Computed properties of Ba2MgBi2 (Ibam)

The starting structure is a guess, made by putting other elements into another crystal's structure, and relaxing or resizing it with learned potentials.

We optimised the atoms and lattice with plane-wave HSE06 in VASP, keeping the symmetry. For comparison we relaxed it with r2SCAN (VASP), the machine-learned potential PET-MAD-S 1.6 and PBEsol (GPAW).

Computing times, on virtual CPUs of a shared AMD EPYC server
Method | k-points | One run
HSE06 (VASP) | 2×2×2 | not given
PBEsol (GPAW) | 4×4×5 | 5.5 min on 8 CPUs
r2SCAN (VASP) | 4×4×5 | not given
PET-MAD-S 1.6 | n/a | under 1 s on 1 CPU
One run is the wall time to compute the 10-atom cell from scratch, at fixed geometry with those k-points, plus any analysis of its bands, orbitals and charges, which differs between methods. Semilocal runs correct the energies, forces and stresses of HSE06 (VASP) for a coarse k-mesh, and a single run's time leaves them out.

Spin-orbit coupling is left out of the properties listed below, though the crystal holds Bi. The HSE06 k-mesh is coarse, which can put its gap about 0.05 eV off.

The crystal is orthorhombic (Ibam). Its primitive cell in fractional coordinates:
a, b, c = 8.969, 8.969, 7.191 Å; α, β, γ = 113.63°, 113.63°, 108.88°
Mg 0 0 0.75
Mg 0 0 0.25
Ba 0.8316 0.5523 0.6919
Ba 0.1684 0.4477 0.3081
Ba 0.5523 0.8316 0.1919
Ba 0.4477 0.1684 0.8081
Bi 0.101 0.3299 0.7154
Bi 0.899 0.6701 0.2846
Bi 0.3299 0.101 0.2154
Bi 0.6701 0.899 0.7846

At 0 K, PBEsol finds no imaginary vibration at the zone centre.

Property | HSE06 | r2SCAN | PET-MAD-S 1.6 | PBEsol
Band gap (eV) | 1.10 | 0.90 | n/a | 0.49
Formation energy (eV/atom) | −0.991 | −1.029 | −1.042 | −0.842
Volume per atom (Å³) | 39.66 | 39.76 | 40.18 | 38.56
Bulk modulus (GPa) | n/a | n/a | 27 | n/a
Harmonic-mean electron mass (m_e) | n/a | 0.403 | n/a | n/a
Shear modulus (GPa) | n/a | n/a | 15 | n/a

In HSE06 the gap is direct; the valence edge is mainly Bi p.